Relaxed surfaces of Al23B50 (P-1)

Miller indices refer to the conventional cell with roughly a = 6.1 Å, b = 10.2 Å, c = 10.2 Å, alpha = 95.8°, beta = 96.8°, gamma = 95.7°. A slab's termination, or an adsorbate's site, needn't be the most stable one. Unless it was free, the lattice is the bulk crystal's, which may come from another functional.

A (012) slab (69 Al and 150 B atoms), relaxed in r2SCAN:
219
Lattice="6.1005 0 0 -0.7237 23.7033 0 0 0 26.8607" pbc="T T F"
B 3.505 5.113 7.13
Al 5.651 5.366 7.128
B 2.237 6.034 7.189
Al 0.821 12.477 7.185
B 3.386 13.222 7.248
B 4.779 12.518 7.293
Al 3.799 7.641 7.35
Al 3.982 2.786 7.547
B 0.328 3.336 7.54
B -0.227 19.223 7.543
Al 2.035 19.5 7.471
B 4.524 20.035 7.508
Al 4.967 14.723 7.607
B 1.66 2.44 7.701
B 1.593 10.47 7.665
Al 0.394 17.042 7.657
B 2.836 9.492 7.763
Al 2.287 0.235 7.881
B 2.691 17.439 7.854
Al 0.004 21.534 7.896
B 4.595 0.624 8.012
B 4.126 16.617 7.995
B 5.753 7.406 8.136
B 1.159 6.686 8.225
B 5.312 23.515 8.169
B 0.888 14.705 8.293
B 2.329 13.823 8.363
B 2.086 21.621 8.51
B 3.57 20.799 8.613
Al 1.925 4.415 8.733
B 4.12 4.836 8.735
Al 3.239 11.511 8.665
B 5.374 11.968 8.832
B 5.552 3.937 8.895
B 0.671 11.028 8.975
Al 1.186 8.779 9.096
B 0.46 18.952 9.13
Al 0.035 1.783 9.219
B 2.4 2.186 9.243
Al 4.265 18.525 9.155
B 3.583 9.176 9.286
B 1.885 18.035 9.268
B 3.822 1.303 9.404
Al 2.517 15.807 9.425
B 5.015 8.221 9.464
B 4.791 16.251 9.551
B 0.142 15.334 9.706
Al 3.717 22.761 9.654
B -0.085 23.225 9.738
B 1.875 6.479 9.855
B 1.351 22.301 9.909
Al 5.603 5.982 9.971
B 3.07 13.534 9.997
B 3.327 5.571 10.079
Al 0.76 13.118 10.067
B 4.54 12.647 10.19
B 4.285 20.533 10.266
B 0.159 3.766 10.442
Al 2.017 20.062 10.391
Al 5.163 10.334 10.478
B 1.398 10.798 10.532
B -0.351 19.632 10.471
B 1.62 2.896 10.607
B 2.848 9.912 10.698
B 2.6 17.828 10.811
Al 0.218 17.42 10.888
Al 2.251 0.703 11.001
B 4.539 1.084 10.955
Al 3.423 7.646 11.037
B 5.757 8.097 11.047
B 4.042 16.926 10.957
B 5.987 0.193 11.139
B 1.104 7.189 11.22
Al 4.635 14.688 11.277
B 0.871 15.144 11.269
B 2.33 14.242 11.395
Al -0.265 21.62 11.517
B 2.088 22.146 11.479
Al 1.803 4.906 11.642
B 4.041 5.394 11.629
B 3.537 21.233 11.649
B 5.262 12.419 11.74
B 5.507 4.511 11.797
B 0.613 11.506 11.898
Al 2.956 11.984 11.878
B 0.353 19.419 12.027
Al -0.059 2.308 12.167
B 2.335 2.706 12.157
B 1.845 18.54 12.188
B 3.791 1.812 12.329
Al 1.233 9.293 12.319
B 3.564 9.709 12.258
B 5.023 8.828 12.429
B 4.77 16.727 12.518
Al 2.491 16.357 12.558
B 0.619 0.037 12.697
B 0.127 15.826 12.664
B 1.849 7.043 12.782
Al 3.678 23.286 12.753
Al 5.632 6.581 12.888
B 1.352 22.854 12.87
B 3.321 6.183 12.977
B 3.069 14.047 12.956
B 4.529 13.15 13.126
Al 0.813 13.576 13.098
B 4.283 21.063 13.215
B 0.161 4.376 13.34
Al 2.019 20.554 13.263
Al 3.918 3.907 13.43
B -0.352 20.175 13.4
B 1.574 3.438 13.521
B 1.364 11.343 13.461
B 2.829 10.454 13.646
Al 5.093 10.964 13.598
B 2.583 18.368 13.735
Al 0.199 17.942 13.762
B 4.515 1.632 13.884
B 4.043 17.47 13.905
Al 2.204 1.234 13.973
B 5.76 8.664 13.991
B 5.987 0.772 14.078
Al 3.434 8.232 14.108
B 1.116 7.778 14.164
B 0.885 15.692 14.196
B 2.342 14.791 14.343
Al 4.621 15.161 14.303
B 2.09 22.69 14.432
B 4.045 6.002 14.531
Al -0.221 22.225 14.541
B 3.548 21.809 14.602
B 5.501 5.109 14.704
Al 1.794 5.507 14.694
B 5.267 12.978 14.673
B 0.658 12.099 14.834
Al 4.157 19.534 14.983
B 0.399 20.012 14.962
B 2.329 3.304 15.064
B 1.851 19.099 15.121
B 3.794 2.421 15.232
Al -0.068 2.908 15.219
B 3.576 10.285 15.211
Al 1.276 9.898 15.343
B 5.024 9.372 15.382
B 4.782 17.276 15.466
B 0.631 0.626 15.641
B 0.14 16.374 15.592
Al 2.477 16.829 15.584
B 1.849 7.621 15.722
Al 4.413 0.168 15.824
B 1.355 23.421 15.814
B 3.297 6.731 15.905
Al 5.585 7.111 15.86
B 3.07 14.592 15.904
B 4.513 13.69 16.05
Al 0.794 14.098 15.973
B 4.265 21.605 16.163
B 0.115 4.918 16.254
B -0.386 20.72 16.329
B 1.576 4.049 16.419
B 1.363 11.886 16.39
Al 1.949 21.184 16.382
Al 5.096 11.456 16.47
B 2.827 10.985 16.594
B 2.572 18.871 16.671
B 4.509 2.243 16.781
Al 0.252 18.399 16.794
Al 2.233 1.833 16.89
B 4.042 17.984 16.863
B 5.961 1.335 17.006
B 5.761 9.216 16.952
B 1.097 8.293 17.123
Al 3.395 8.757 17.206
B 0.87 16.184 17.155
B 2.322 15.266 17.31
Al 4.595 15.711 17.435
B 2.097 23.297 17.396
B 4.014 6.512 17.457
B 5.436 5.628 17.618
Al 1.7 6.031 17.642
B 5.227 13.483 17.592
B 3.53 22.342 17.575
B 0.551 12.566 17.731
Al 2.847 12.993 17.706
Al -0.174 22.739 17.765
B 0.341 20.49 17.885
B 2.284 3.877 17.966
B 1.738 19.55 18.028
B 3.716 2.978 18.126
Al 5.911 3.4 18.128
B 3.542 10.718 18.248
Al 3.873 20.007 18.196
B 5.026 9.897 18.351
B 4.783 17.695 18.498
B 0.576 1.128 18.636
B 0.124 16.813 18.567
B 2.083 0.408 18.724
B 1.8 8.003 18.692
B 3.241 7.191 18.849
B 2.987 14.901 18.866
Al 5.549 7.579 18.979
Al 1.008 9.984 18.965
B 4.421 14.079 19.007
B 4.277 22.026 19.098
B 0.076 5.375 19.16
Al 0.618 14.476 19.204
B -0.582 21.048 19.196
B 1.407 4.478 19.321
Al 3.854 5.029 19.313
B 1.239 12.294 19.318
Al 2.146 16.795 19.253
B 2.588 11.483 19.352
Al 5.078 12.017 19.389
Al 4.037 0.174 19.51
B 3.726 18.296 19.612
B 2.333 19 19.567
B 5.599 1.781 19.672
Al 2.185 2.448 19.733
B 4.331 2.702 19.73
Al 0.191 19.041 19.675

A (02-1) slab (69 Al and 150 B atoms), relaxed in r2SCAN with the first 86 atoms held:
219
Lattice="6.1005 0 0 -2.7042 21.6187 0 0 0 28.0257" pbc="T T F"
B 0.591 21.094 11.251
B 1.825 2.585 11.355
B 1.097 4.151 11.432
Al -0.977 16.528 11.482
B -0.371 7.277 11.556
B 4.978 8.831 11.604
B 3.517 11.957 11.748
Al 2.91 21.195 11.691
B 2.795 13.52 11.814
Al 3.347 4.335 11.902
B 1.329 16.644 11.943
B 0.596 18.205 12.004
Al 1.214 8.952 12.066
B -0.873 21.318 12.128
B 1.098 1.26 12.188
Al -0.92 13.569 12.229
B -0.367 4.384 12.317
B 5.011 5.947 12.383
Al 2.914 18.328 12.44
B 3.55 9.073 12.527
Al 3.405 1.376 12.649
B 2.798 10.627 12.575
B 1.33 13.753 12.699
B 0.602 15.319 12.776
Al -0.913 10.774 12.949
B -0.867 18.429 12.88
B -1.601 19.984 12.934
B 5.733 1.494 13.061
B 4.993 3.046 13.128
Al 2.916 15.398 13.209
B 3.526 6.176 13.26
B 2.802 7.74 13.331
B 1.336 10.857 13.46
B 0.605 12.422 13.521
Al 0.735 20.12 13.456
Al 1.213 3.256 13.561
B -0.864 15.537 13.644
Al -0.907 7.795 13.725
B -1.601 17.098 13.698
B 3.033 20.219 13.83
B 5.005 0.163 13.891
Al 2.891 12.522 13.901
B 3.547 3.281 14.026
B 2.808 4.845 14.087
B 1.339 7.97 14.213
Al 0.708 17.222 14.169
B 0.615 9.534 14.302
Al 1.162 0.24 14.397
B -0.862 12.652 14.413
B -1.597 14.204 14.449
Al 5.184 4.998 14.465
B 3.027 17.322 14.56
B 2.302 18.886 14.649
Al 2.933 9.634 14.693
B 3.538 0.393 14.775
B 2.798 1.957 14.836
B 1.341 5.074 14.972
B 0.608 6.637 15.032
Al 0.751 14.334 14.961
Al -1.552 19.062 15.137
B -0.858 9.759 15.164
B 4.506 11.319 15.218
Al 5.133 1.981 15.301
B 3.037 14.434 15.341
Al 2.906 6.737 15.406
B 2.305 15.999 15.402
B 0.839 19.116 15.531
B 0.116 20.68 15.602
B 1.353 2.191 15.735
Al 0.725 11.459 15.653
B 0.613 3.743 15.801
B -0.858 6.872 15.928
Al -1.547 16.082 15.913
B 4.509 8.428 15.982
B 3.039 11.537 16.086
Al 2.941 3.862 16.213
B 2.311 13.103 16.163
B 0.843 16.229 16.287
B 0.091 17.783 16.335
Al 0.728 8.528 16.422
B 0.613 0.854 16.545
B -1.37 20.91 16.479
Al -1.539 13.287 16.633
B 5.247 3.977 16.674
B 4.514 5.539 16.735
Al 2.428 17.904 16.796
Al 3.339 15.907 6.929
Al 1.779 12.247 6.961
B 2.453 3.084 7.193
B 1.725 4.523 7.204
Al 1.289 20.59 7.191
B 0.142 7.79 7.329
Al -0.524 17.021 7.253
Al 0.208 0.033 7.405
B -0.571 9.199 7.446
B 3.263 13.856 7.446
B 1.649 17.03 7.401
B 1.02 18.534 7.515
Al 3.916 4.619 7.623
B 4.008 12.413 7.585
B 2.359 0.151 7.832
B 1.654 1.689 7.813
Al 1.631 9.38 7.78
B 0.137 4.816 7.915
Al 1.789 6.535 7.916
B -0.597 6.325 7.957
Al -0.656 14.031 7.99
Al 3.937 1.724 8.079
B 3.976 9.479 8.097
B 3.242 10.995 8.152
B 1.684 14.126 8.201
B 1.014 15.683 8.292
Al -0.511 11.184 8.497
B -0.34 18.867 8.538
B -1.052 20.419 8.627
B 0.129 1.92 8.69
B 5.524 3.473 8.782
B 4.007 6.586 8.854
B 3.267 8.111 8.914
Al 1.696 3.591 9.217
B 1.804 11.292 9.154
B 1.085 12.822 9.183
B -0.361 15.968 9.332
Al -0.536 8.221 9.423
B -1.048 17.519 9.411
B -2.553 20.647 9.506
B 5.527 0.582 9.577
Al 1.421 17.717 9.559
Al 3.31 12.993 9.665
B 4.084 3.73 9.754
B 3.328 5.263 9.776
Al 1.789 0.644 9.938
B 1.821 8.379 9.869
B 1.106 9.94 9.967
B -0.361 13.064 10.093
B -1.097 14.619 10.145
Al -0.425 5.407 10.181
B 3.566 17.766 10.295
B 4.05 0.818 10.449
Al 3.356 10.108 10.361
B 2.831 19.317 10.35
B 3.315 2.377 10.5
Al 1.256 14.732 10.48
B 1.831 5.486 10.608
Al -0.953 19.416 10.61
B 1.088 7.048 10.673
B -0.388 10.165 10.779
Al 5.617 2.485 10.895
B -1.104 11.725 10.858
B 3.535 14.863 11.013
Al 3.337 7.133 11.125
B 2.804 16.419 11.062
B 1.337 19.535 11.194
B 3.045 8.65 16.857
B 2.306 10.219 16.921
Al 2.989 0.91 17.014
B 0.842 13.335 17.067
B 0.134 14.901 17.139
Al 0.73 5.668 17.223
B -1.338 18.023 17.27
B -2.085 19.573 17.313
B 5.249 1.085 17.426
Al 4.585 10.304 17.438
B 4.51 2.648 17.502
B 3.029 5.754 17.588
B 2.312 7.322 17.645
Al 0.265 19.709 17.742
B 0.813 10.444 17.759
B 0.059 11.983 17.799
B -1.386 15.118 17.939
Al 0.689 2.718 18.007
B 4.003 16.68 18.031
B 2.507 19.799 18.108
Al 4.67 7.466 18.212
B 1.791 21.347 18.178
B 3.015 2.864 18.314
Al 2.42 12.187 18.261
B 2.27 4.406 18.359
Al 0.373 16.765 18.469
B 0.875 7.573 18.593
Al -1.986 21.481 18.637
B 0.14 9.123 18.664
B -1.389 12.234 18.733
B 4.031 13.787 18.819
Al 4.676 4.575 18.896
B 2.584 16.949 19.01
B 1.846 18.466 19.06
B 3.072 0.009 19.19
B 2.337 1.54 19.243
B 0.828 4.676 19.329
B 0.143 6.233 19.433
Al 0.318 13.952 19.423
B 4.754 9.338 19.588
Al 2.308 9.12 19.681
B 4.056 10.892 19.68
B 2.61 14.066 19.829
Al -2.016 18.557 19.779
B 1.88 15.589 19.882
B 0.352 18.743 19.936
Al 2.436 6.369 19.993
Al 0.269 11.087 19.964
B -0.368 20.252 19.992
B 0.843 1.801 20.143
Al -1.926 15.699 20.072
Al 4.536 1.604 20.214
B 0.125 3.326 20.207
B 3.981 7.955 20.236
B 4.712 6.466 20.278
B 2.444 11.156 20.301
B 1.779 12.635 20.342
Al 1.972 20.4 20.28
Al 2.449 3.515 20.492
B 0.308 15.88 20.485
B -0.424 17.284 20.512
B -1.96 20.519 20.659
B 0.103 0.357 20.751
B 4.644 3.621 20.895
B 3.905 5.06 20.899
Al 3.989 12.722 20.979

A (-111) slab (69 Al and 150 B atoms), relaxed in r2SCAN:
219
Lattice="11.2428 0 0 -1.2069 11.3226 0 0 0 28.6926" pbc="T T F"
B 5.609 7.899 7.1
Al 6.589 5.871 7.238
Al 2.081 8.17 7.173
B 4.165 8.534 7.244
Al -0.748 8.287 7.286
B 1.843 5.931 7.369
B 0.353 6.407 7.385
B 9.369 3.58 7.527
B 7.869 4.077 7.492
Al 9.516 5.731 7.49
Al 3.021 3.418 7.613
B 5.593 0.999 7.69
B 0.832 9.783 7.736
B 4.118 1.516 7.803
Al 5.678 10.035 7.932
B 8.491 7.557 7.963
B -0.692 10.337 7.989
Al 1.981 0.749 8.074
Al 5.87 3.17 8.12
B 4.657 4.994 8.146
Al 8.483 9.899 8.053
B 6.911 8.096 8.172
B 1.028 2.74 8.31
B 3.119 5.683 8.336
B 8.434 0.203 8.544
B 10.683 3.349 8.453
B 6.926 0.916 8.633
B 3.634 9.322 8.708
B 2.066 9.922 8.932
B -0.053 6.962 9.02
Al 4.683 7.18 9.011
B 7.459 4.586 9.14
Al 0.987 4.892 9.129
Al 8.523 2.504 9.27
B 9.603 7.531 9.268
B 3.717 2.178 9.386
B 5.862 5.169 9.391
B -1.166 11.127 9.443
Al 4.778 0.162 9.562
B 2.158 2.828 9.63
B 9.683 0.37 9.711
B 6.418 8.747 9.746
B 2.698 6.411 9.929
Al 0.028 9.115 9.908
Al 7.555 6.694 9.987
B 4.819 9.352 9.99
B 10.246 4.066 10.055
B 6.521 1.687 10.231
Al 0.1 1.938 10.221
B 1.129 7.014 10.226
Al 3.927 4.312 10.261
B 8.655 4.665 10.36
B 1.63 10.614 10.468
B 4.955 2.289 10.553
Al 6.49 10.919 10.617
B 0.029 11.242 10.712
B 9.184 8.251 10.762
Al 2.691 8.605 10.807
B 5.489 5.914 10.895
Al 10.29 6.185 10.99
B 7.591 8.872 10.995
B 1.771 3.56 11.109
B 9.307 1.145 11.231
B 3.888 6.505 11.164
B 0.176 4.146 11.331
Al 2.86 1.398 11.377
B 7.719 1.765 11.472
B 4.429 10.148 11.472
Al 9.32 10.413 11.582
B 0.72 7.754 11.733
B 2.827 10.743 11.72
Al 5.545 8.067 11.798
B 8.256 5.388 11.879
Al 1.842 5.721 12.008
B -0.863 8.376 11.992
B 4.55 3.023 12.066
Al 9.279 3.34 12.096
B 6.676 6.029 12.134
B 0.837 0.662 12.223
Al 5.701 1.039 12.32
B 2.951 3.639 12.345
B 10.503 1.31 12.46
B 7.187 9.623 12.494
B 3.493 7.253 12.676
B 5.604 10.255 12.737
B -0.22 4.897 12.842
Al 8.337 7.571 12.783
Al 4.687 5.167 12.928
B 7.32 2.527 12.992
B 1.921 7.892 12.957
Al 0.886 2.826 13.125
B 9.457 5.534 13.122
B 3.632 0.175 13.219
B 5.749 3.153 13.295
Al 8.496 0.512 13.439
B 2.039 0.798 13.463
B 9.978 9.146 13.479
Al 3.469 9.479 13.543
B 6.276 6.788 13.637
B 8.381 9.74 13.732
B 2.566 4.411 13.831
Al -0.105 7.159 13.781
Al 7.377 4.676 13.863
B 4.696 7.42 13.888
B 10.107 2.042 13.976
Al 3.711 2.341 14.113
B 0.979 5.03 14.074
B 8.52 2.651 14.243
B 5.199 10.997 14.232
Al 0 0 14.346
B 1.516 8.671 14.45
B 4.837 0.325 14.461
B 9.057 6.292 14.618
Al 6.325 8.982 14.58
B -0.071 9.28 14.716
B 5.34 3.903 14.804
Al 2.659 6.647 14.83
Al 10.141 4.163 14.912
B 7.47 6.912 14.861
B 1.655 1.582 14.96
Al 6.567 1.843 15.15
B 3.76 4.534 15.056
B 0.058 2.177 15.214
B 7.997 10.525 15.229
Al 1.54 10.811 15.254
B 4.287 8.17 15.397
B 6.404 11.148 15.474
B 0.579 5.789 15.571
Al 9.15 8.496 15.568
B 8.115 3.43 15.736
B 2.716 8.795 15.701
Al 5.349 6.156 15.764
Al 1.699 3.751 15.909
B 10.255 6.426 15.851
B 4.432 1.068 15.956
B 6.543 4.07 16.017
B 2.849 1.7 16.198
B -0.468 10.013 16.233
B 7.085 7.683 16.347
Al 4.335 10.283 16.373
B 9.199 10.66 16.47
B 3.36 5.293 16.559
Al 0.757 7.982 16.596
B 5.486 8.3 16.627
B 10.899 2.947 16.7
Al 8.194 5.601 16.685
B 1.78 5.935 16.813
Al 4.491 3.256 16.895
B 7.209 0.58 16.973
B 9.316 3.568 16.959
Al 0.716 0.91 17.111
B 5.607 1.175 17.221
B 2.317 9.558 17.22
Al 7.176 9.925 17.316
B 9.86 7.177 17.362
B 6.148 4.818 17.528
B 0.729 10.178 17.462
B 8.265 7.763 17.584
B 2.445 2.451 17.698
Al -0.254 5.137 17.703
B 4.547 5.408 17.798
Al 7.345 2.717 17.886
B 0.852 3.072 17.931
B 10.007 0.081 17.981
Al 3.546 0.404 18.075
B 5.081 9.033 18.14
B 8.406 0.709 18.225
B 1.381 6.658 18.333
Al 6.109 7.011 18.431
B 8.907 4.308 18.467
Al 9.936 9.384 18.472
B 3.515 9.635 18.462
B -0.21 7.257 18.638
B 5.217 1.97 18.702
Al 2.481 4.629 18.706
Al 10.008 2.208 18.785
B 7.338 4.912 18.764
B 3.618 2.575 18.946
B 0.353 10.952 18.982
B 7.878 8.495 19.063
Al 5.258 11.161 19.131
B 11.202 0.196 19.25
B 4.174 6.154 19.301
B 6.319 9.145 19.307
B 0.433 3.792 19.424
Al 1.513 8.818 19.423
Al 9.049 6.43 19.563
B 2.576 6.737 19.553
Al 5.353 4.143 19.682
B 10.089 4.361 19.673
B 7.97 1.401 19.761
B 6.402 2.001 19.985
B 3.11 10.407 20.06
B 1.602 11.119 20.148
B -0.647 7.974 20.24
B 6.917 5.639 20.357
B 9.008 8.582 20.382
B 3.125 3.227 20.521
B 5.379 6.329 20.546
Al 1.553 1.424 20.64
Al 4.166 8.152 20.573
Al 8.055 10.574 20.618
B 10.728 0.986 20.704
B 1.545 3.766 20.73
Al 4.358 1.287 20.761
B 5.918 9.806 20.89
B 9.204 1.539 20.957
B 4.443 10.324 21.002
Al 7.015 7.905 21.08
Al 0.52 5.591 21.203
B 2.167 7.246 21.201
B 0.667 7.743 21.166
B 9.682 4.916 21.308
B 8.193 5.392 21.324
B 5.871 2.789 21.449
Al 10.784 3.035 21.407
Al 7.955 3.153 21.519
Al 3.447 5.451 21.455
B 4.427 3.424 21.593

A (1-20) slab (69 Al and 150 B atoms), relaxed in r2SCAN:
219
Lattice="10.1977 0 0 2.4655 14.9469 0 0 0 26.1062" pbc="T T F"
Al 3.861 0.705 7.107
B 3.403 2.813 7.204
B 2.194 3.816 7.236
Al 1.921 6.317 7.176
Al 5.778 2.964 7.291
B 11.375 8.351 7.285
B 10.202 9.386 7.306
Al 5.34 10.6 7.34
B 6.001 0.611 7.399
Al 10.185 12.381 7.517
B 9.753 14.511 7.505
Al 1.262 1.835 7.568
B 5.337 5.181 7.637
Al 7.604 5.262 7.64
B 4.075 6.169 7.578
Al 9.414 7.364 7.609
Al 12.051 14.648 7.616
B 2.176 12.281 7.748
B 8.075 3.104 7.83
B 3.375 11.227 7.815
B 6.687 12.303 7.847
B 9.332 1.998 7.914
B 6.229 8.833 7.998
B 7.399 7.718 8.098
B 4.399 14.757 8.065
B 5.677 13.604 8.212
B 10.133 5.552 8.343
B 9.412 10.41 8.313
B 1.188 4.442 8.373
B 8.105 11.55 8.372
Al 11.798 10.202 8.599
Al 8.039 13.802 8.714
B 3.89 2.226 8.779
B 1.948 7.956 8.797
B 5.229 1.192 8.871
Al 3.571 4.481 8.904
B 3.311 6.94 8.877
Al 7.529 1.272 8.983
Al 5.554 7.016 9.049
B 10.304 13.944 9.091
B 5.948 4.684 9.185
Al 3.728 12.904 9.244
B 11.585 12.867 9.18
B 7.233 3.578 9.282
B 4.005 10.526 9.259
B 9.891 1.39 9.446
B 5.338 9.415 9.358
B 1.036 0.311 9.524
Al 9.584 3.698 9.459
Al 7.733 9.566 9.534
B 7.973 7.161 9.621
B 9.291 6.055 9.748
B 6.06 13.04 9.808
B 7.391 11.938 9.894
Al 3.298 0.422 9.966
B 1.704 3.843 10.005
B 10.01 9.71 10.004
Al 1.441 6.144 10.132
B 3.024 2.733 10.17
B 11.299 8.55 10.166
B 5.676 0.557 10.39
Al 3.456 8.65 10.437
Al 5.304 2.908 10.522
B 3.773 6.297 10.457
B 9.447 14.406 10.487
B 5.083 5.206 10.585
B 3.189 11.052 10.72
B 12.106 12.172 10.654
B 7.73 2.967 10.809
Al 11.761 14.469 10.755
B 9.037 1.862 10.899
Al 7.42 5.327 10.902
B 5.803 8.773 10.924
B 7.105 7.661 11.034
Al 5.537 11.111 10.979
B 3.907 14.613 11.086
B 5.202 13.5 11.211
Al 1.197 2.049 11.265
B 9.72 5.404 11.297
B 0.859 4.335 11.421
Al 9.446 7.797 11.367
B 9.184 10.179 11.435
B 7.848 11.241 11.38
Al 7.614 13.536 11.528
B 3.495 2.118 11.706
B 1.616 7.965 11.732
Al 11.423 10.313 11.732
B 4.79 0.981 11.793
B 2.897 6.802 11.848
B 9.896 13.721 11.98
Al 7.132 1.112 12.102
B 5.553 4.566 12.123
B 11.215 12.618 12.074
B 6.867 3.457 12.236
Al 5.192 6.855 12.189
B 3.636 10.367 12.242
B 4.934 9.25 12.34
B 9.471 1.223 12.441
Al 3.34 12.716 12.371
B 0.568 0.111 12.517
Al 9.201 3.56 12.592
B 7.562 7.009 12.58
B 8.877 5.899 12.716
Al 7.336 9.297 12.681
B 5.661 12.812 12.703
B 6.961 11.687 12.795
Al 2.903 0.24 13.006
B 1.307 3.665 12.962
B 9.61 9.466 12.988
B 2.614 2.569 13.118
Al 1.013 6.018 13.053
B 10.917 8.37 13.145
Al 9.321 11.795 13.1
B 5.263 0.348 13.311
Al 4.888 2.738 13.425
B 3.348 6.136 13.39
B 9.028 14.17 13.403
B 4.662 5.026 13.527
Al 3.023 8.475 13.514
B 11.656 11.924 13.59
B 2.753 10.812 13.665
Al 11.349 14.266 13.735
B 7.291 2.786 13.766
B 8.588 1.668 13.864
Al 7.032 5.181 13.917
B 5.357 8.578 13.87
B 6.671 7.469 13.983
Al 5.092 10.923 14.004
B 3.475 14.364 14.032
B 4.794 13.261 14.126
B 9.327 5.233 14.258
B 7.435 11.054 14.313
Al 0.801 1.722 14.374
B 10.609 4.07 14.374
B 8.73 9.917 14.4
Al 7.076 13.446 14.578
B 4.376 0.794 14.726
B 3.04 1.856 14.671
Al 2.779 4.238 14.739
B 11.366 7.7 14.685
B 2.504 6.631 14.81
Al 11.027 9.986 14.842
B 9.488 13.481 14.895
B 10.783 12.369 15.02
Al 6.687 0.924 15.128
B 5.119 4.374 15.073
B 6.421 3.262 15.182
Al 4.804 6.708 15.204
B 3.188 10.173 15.207
B 4.494 9.069 15.297
B 9.035 0.983 15.386
Al 2.929 12.513 15.352
B 7.141 6.829 15.521
B 2.584 14.81 15.452
B 8.451 5.738 15.65
Al 6.921 9.127 15.584
B 5.243 12.576 15.619
Al 8.768 3.385 15.669
B 6.549 11.478 15.717
B 0.925 3.485 15.94
B 9.201 9.302 15.936
Al 10.783 5.891 15.975
B 2.214 2.325 16.103
B 10.52 8.192 16.101
Al 8.926 11.613 16.14
B 4.834 0.097 16.212
B 8.629 13.942 16.299
B 2.933 5.98 16.358
B 4.251 4.874 16.485
Al 4.491 2.469 16.572
Al 2.64 8.337 16.647
B 11.189 11.724 16.583
B 6.886 2.62 16.748
B 2.333 10.645 16.66
B 8.22 1.509 16.847
B 4.992 8.457 16.825
B 6.276 7.351 16.921
B 3.105 14.115 16.926
Al 10.962 14.078 16.862
B 4.385 13.038 17.015
Al 6.67 5.019 17.057
Al 4.695 10.763 17.124
B 8.913 5.095 17.229
Al 8.654 7.554 17.203
B 6.996 10.843 17.235
B 10.276 4.08 17.309
B 8.334 9.809 17.327
Al 6.651 13.18 17.392
Al 0.426 1.833 17.507
B 4.12 0.485 17.734
B 11.036 7.593 17.733
B 2.812 1.625 17.793
B 2.092 6.483 17.763
B 9.013 13.378 17.895
B 4.825 4.317 18.009
B 10.291 12.224 18.041
B 5.995 3.202 18.109
B 2.892 10.037 18.192
B 8.85 0.808 18.291
B 4.149 8.931 18.276
B 8.003 14.679 18.259
B 12.514 14.701 18.358
Al 2.81 4.671 18.497
B 8.149 5.866 18.528
Al 4.62 6.773 18.466
B 6.887 6.854 18.469
Al 10.962 10.2 18.538
Al 2.639 12.334 18.49
B 4.937 12.471 18.601
Al 4.505 14.601 18.59
B 6.224 11.424 18.707
Al 6.884 1.435 18.766
B 2.023 2.649 18.8
B 0.849 3.685 18.821
Al 6.447 9.071 18.815
Al 10.304 5.718 18.931
B 10.031 8.219 18.87
B 8.822 9.222 18.903
Al 8.363 11.33 18.999
